Relaxed point defects in Sc6SeS5 (C2/m)

Each is one defect in a periodic cell, named by the atoms that it adds and removes. Nearby atoms may have rearranged, and its site needn't be the most stable one. Unless it was free, the lattice is the bulk crystal's, which may come from another functional.

One S vacancy (S19Sc24Se4), relaxed in r2SCAN:
47
Lattice="5.3645 -5.5738 -6.0695 10.729 0 -12.139 12.8634 0 0.0021" pbc="T T T"
Sc 20.31 -5.56 -16.605
Sc 26.729 -5.563 -16.604
S 21.473 -3.753 -15.173
S 15.021 -3.75 -15.194
Sc 12.859 -3.669 -13.754
Sc 19.287 -3.667 -13.751
Sc 16.054 -1.916 -13.776
Sc 16.132 -5.557 -13.737
Sc 22.566 -5.552 -13.743
Sc 22.506 -1.916 -13.724
S 10.729 -3.738 -12.139
S 17.161 -3.699 -12.138
S 13.947 -1.861 -12.141
S 20.374 -1.861 -12.135
Se 17.161 -0.012 -12.138
Sc 11.815 -1.916 -10.552
Sc 11.755 -5.552 -10.532
Sc 18.19 -5.557 -10.539
Sc 15.035 -3.667 -10.525
Sc 21.462 -3.669 -10.522
Sc 18.267 -1.916 -10.499
S 12.849 -3.753 -9.103
S 19.301 -3.75 -9.081
S 9.643 -1.818 -9.108
S 16.084 -1.819 -9.099
S 12.857 -0.003 -9.102
S 19.299 -0.006 -9.083
Sc 7.593 -5.563 -7.672
Sc 14.012 -5.56 -7.67
Sc 10.664 -3.676 -7.672
Sc 17.11 -3.686 -7.685
Sc 7.507 -1.908 -7.69
Sc 13.91 -1.925 -7.688
Se 5.365 -5.55 -6.07
S 8.564 -3.698 -6.063
S 15.029 -3.698 -6.074
S 11.796 -1.861 -6.068
Se 8.571 -0.013 -6.062
Se 15.022 -0.013 -6.075
Sc 6.483 -3.686 -4.452
Sc 12.928 -3.676 -4.465
Sc 9.683 -1.925 -4.449
Sc 16.086 -1.908 -4.447
S 4.294 -0.006 -3.054
S 7.508 -1.819 -3.038
S 13.949 -1.818 -3.029
S 10.735 -0.003 -3.035
